Relaxed structures: I4/mmm MoSi2(101) on I4/mmm La2O2Te(101)

6 cells of MoSi2(101) on 3 of La2O2Te(101), with [1-5-1] along [1-3-1]; the film is strained by +3.1% and +1.1% in the plane and −0.9% along its normal. The learned potential PET-MAD placed the film on the substrate, for up to three pairs of terminations. DFT then relaxed up to 6 Å on each side of the interface, with the rest of the substrate held and the rest of the film rigid, and the same atoms of each slab alone.

The interface (30 La, 24 Mo, 30 O, 48 Si and 15 Te atoms), relaxed in r2SCAN+rVV10:
147
Lattice="-6.1695 -6.8511 0 6.1695 -6.8511 0 0 0 44.8" pbc="T T F"
La 0 -13.298 6.976
La -2.057 -6.447 6.976
La 2.056 -6.447 6.976
O -4.113 -5.447 7.112
O 0 -5.447 7.112
O 4.113 -5.447 7.112
Te -4.112 -8.894 8.035
Te 0.001 -8.894 8.035
Te 4.114 -8.894 8.035
O 0 -12.569 9.075
O -2.056 -5.718 9.075
O 2.057 -5.718 9.075
La -2.056 -11.399 9.327
La 2.057 -11.399 9.327
La 0 -4.548 9.327
La -2.057 -7.463 10.71
La 2.056 -7.463 10.71
La 0 -0.612 10.71
O -4.113 -6.273 11.011
O 0 -6.273 11.011
O 4.113 -6.273 11.011
Te 0 -9.998 11.984
Te -2.057 -3.147 11.984
Te 2.057 -3.147 11.984
O -2.057 -6.881 12.965
O 2.057 -6.881 12.965
O 0 -0.03 12.965
La -4.113 -5.741 13.324
La 0 -5.741 13.324
La 4.113 -5.741 13.324
La -2.056 -8.639 14.568
La 2.057 -8.639 14.568
La 0 -1.788 14.568
O -4.113 -7.499 14.926
O 0 -7.499 14.926
O 4.113 -7.499 14.926
Te 0 -11.233 15.907
Te -2.057 -4.382 15.907
Te 2.057 -4.382 15.907
O -2.057 -8.116 16.888
O 2.057 -8.116 16.888
O 0 -1.265 16.888
La -4.113 -6.976 17.247
La 0 -6.976 17.247
La 4.113 -6.976 17.247
La -2.057 -9.874 18.491
La 2.057 -9.874 18.491
La 0 -3.023 18.491
O -4.113 -8.733 18.85
O 0 -8.733 18.85
O 4.113 -8.733 18.85
Te 0 -12.467 19.831
Te -2.056 -5.617 19.831
Te 2.056 -5.617 19.831
O -2.061 -9.335 20.782
O 2.066 -9.335 20.791
O -0.005 -2.474 20.787
La -4.113 -8.168 21.12
La 0 -8.195 21.148
La 4.113 -8.177 21.136
La -2.082 -11.08 22.449
La 2.087 -11.079 22.466
La -0.006 -4.209 22.485
O 0.006 -9.967 22.7
O -2.046 -3.052 22.732
O 2.039 -3.058 22.696
Te -0.014 -13.563 23.821
Te -2 -6.79 23.762
Te 2.034 -6.781 23.841
O -2.101 -10.275 24.599
O 2.09 -10.303 24.641
O 0.002 -3.356 24.648
La 2.061 -2.363 24.897
La -0.006 -9.459 24.954
La -2.057 -2.421 24.975
Si 0.549 -12.358 27.577
Si 3.602 -6.67 27.6
Si -2.49 -8.955 27.701
Si 0.568 -7.786 27.702
Si -2.559 -4.402 27.655
Si 0.51 -3.271 27.655
Mo -0.37 -10.054 28.534
Mo 2.703 -8.917 28.533
Mo -3.465 -6.631 28.51
Mo -0.385 -5.49 28.527
Mo 2.698 -4.342 28.511
Mo -0.386 -0.916 28.487
Si 1.803 -11.153 29.41
Si -1.276 -7.714 29.438
Si 1.822 -6.568 29.423
Si 4.895 -5.439 29.376
Si -1.289 -3.147 29.413
Si 1.794 -2.007 29.399
Si -5.243 -6.598 30.348
Si -2.158 -10.032 30.369
Si 0.937 -8.881 30.38
Si 4.023 -7.732 30.353
Si -2.155 -5.454 30.367
Si 0.93 -4.311 30.363
Mo 0.041 -11.151 31.391
Mo 3.126 -10.007 31.394
Mo -3.044 -7.721 31.388
Mo 0.042 -6.578 31.396
Mo 3.129 -5.437 31.388
Mo 0.04 -2.011 31.385
Si -0.854 -8.844 32.336
Si 2.234 -7.699 32.337
Si 5.316 -6.56 32.332
Si -3.941 -5.419 32.335
Si -0.854 -4.274 32.337
Si 2.23 -3.133 32.335
Si -1.72 -11.14 33.308
Si 1.364 -9.998 33.308
Si -4.805 -7.714 33.308
Si -1.72 -6.573 33.308
Si 1.364 -5.431 33.308
Si -1.72 -2.005 33.308
Mo 0.474 -12.266 34.27
Mo -2.611 -8.841 34.27
Mo 0.474 -7.699 34.27
Mo 3.559 -6.557 34.27
Mo -2.611 -4.273 34.27
Mo 0.474 -3.131 34.27
Si -0.418 -9.959 35.292
Si 2.667 -8.818 35.292
Si -3.502 -6.534 35.292
Si -0.418 -5.392 35.292
Si 2.667 -4.25 35.292
Si -0.417 -0.825 35.292
Si -1.287 -12.265 36.243
Si 1.798 -11.123 36.243
Si -4.372 -8.84 36.243
Si -1.287 -7.698 36.243
Si 1.798 -6.556 36.243
Si -1.287 -3.131 36.243
Mo -2.194 -9.922 37.144
Mo 0.89 -8.78 37.144
Mo 3.975 -7.638 37.144
Mo -5.279 -6.496 37.144
Mo -2.194 -5.354 37.144
Mo 0.89 -4.213 37.144
Si -0.015 -11.022 37.96
Si 3.07 -9.88 37.96
Si -3.099 -7.596 37.96
Si -0.015 -6.455 37.96
Si 3.07 -5.313 37.96
Si -0.015 -1.887 37.96

The strained slab of I4/mmm MoSi2(101) alone (24 Mo and 48 Si atoms), relaxed in r2SCAN+rVV10:
72
Lattice="-6.1695 -6.8511 0 6.1695 -6.8511 0 0 0 24" pbc="T T F"
Si 0.528 -12.412 6.837
Si -2.557 -8.986 6.837
Si 0.528 -7.844 6.837
Si 3.612 -6.702 6.837
Si -2.557 -4.419 6.837
Si 0.528 -3.277 6.837
Mo -0.377 -10.067 7.682
Mo 2.708 -8.925 7.682
Mo -3.462 -6.642 7.682
Mo -0.377 -5.5 7.682
Mo 2.708 -4.358 7.682
Mo -0.377 -0.932 7.682
Si 1.803 -11.153 8.581
Si -1.282 -7.728 8.581
Si 1.803 -6.586 8.581
Si 4.888 -5.444 8.581
Si -1.282 -3.16 8.581
Si 1.803 -2.019 8.581
Si -2.148 -10.032 9.528
Si 0.937 -8.89 9.528
Si 4.022 -7.748 9.528
Si -5.233 -6.606 9.528
Si -2.148 -5.465 9.528
Si 0.937 -4.323 9.528
Mo 0.046 -11.16 10.553
Mo 3.131 -10.018 10.553
Mo -3.039 -7.734 10.553
Mo 0.046 -6.593 10.553
Mo 3.131 -5.451 10.553
Mo 0.046 -2.025 10.553
Si -0.849 -8.857 11.509
Si 2.235 -7.715 11.509
Si 5.32 -6.573 11.509
Si -3.934 -5.431 11.51
Si -0.85 -4.29 11.51
Si 2.235 -3.148 11.51
Si -1.713 -11.158 12.478
Si 1.371 -10.017 12.478
Si -4.798 -7.733 12.478
Si -1.713 -6.591 12.478
Si 1.371 -5.449 12.478
Si -1.713 -2.024 12.478
Mo 0.481 -12.284 13.44
Mo -2.604 -8.859 13.44
Mo 0.481 -7.717 13.44
Mo 3.566 -6.575 13.44
Mo -2.604 -4.292 13.44
Mo 0.481 -3.15 13.44
Si -0.411 -9.978 14.462
Si 2.674 -8.836 14.462
Si -3.495 -6.552 14.462
Si -0.41 -5.41 14.462
Si 2.674 -4.268 14.462
Si -0.411 -0.843 14.462
Si 1.805 -11.142 15.413
Si -1.28 -7.716 15.413
Si 1.805 -6.574 15.413
Si 4.89 -5.433 15.413
Si -1.28 -3.149 15.413
Si 1.805 -2.007 15.413
Mo -2.187 -9.94 16.314
Mo 0.897 -8.798 16.314
Mo 3.982 -7.656 16.314
Mo -5.272 -6.515 16.314
Mo -2.187 -5.373 16.314
Mo 0.897 -4.231 16.314
Si -0.008 -11.04 17.13
Si 3.077 -9.898 17.13
Si -3.092 -7.615 17.13
Si -0.008 -6.473 17.13
Si 3.077 -5.331 17.13
Si -0.008 -1.905 17.13
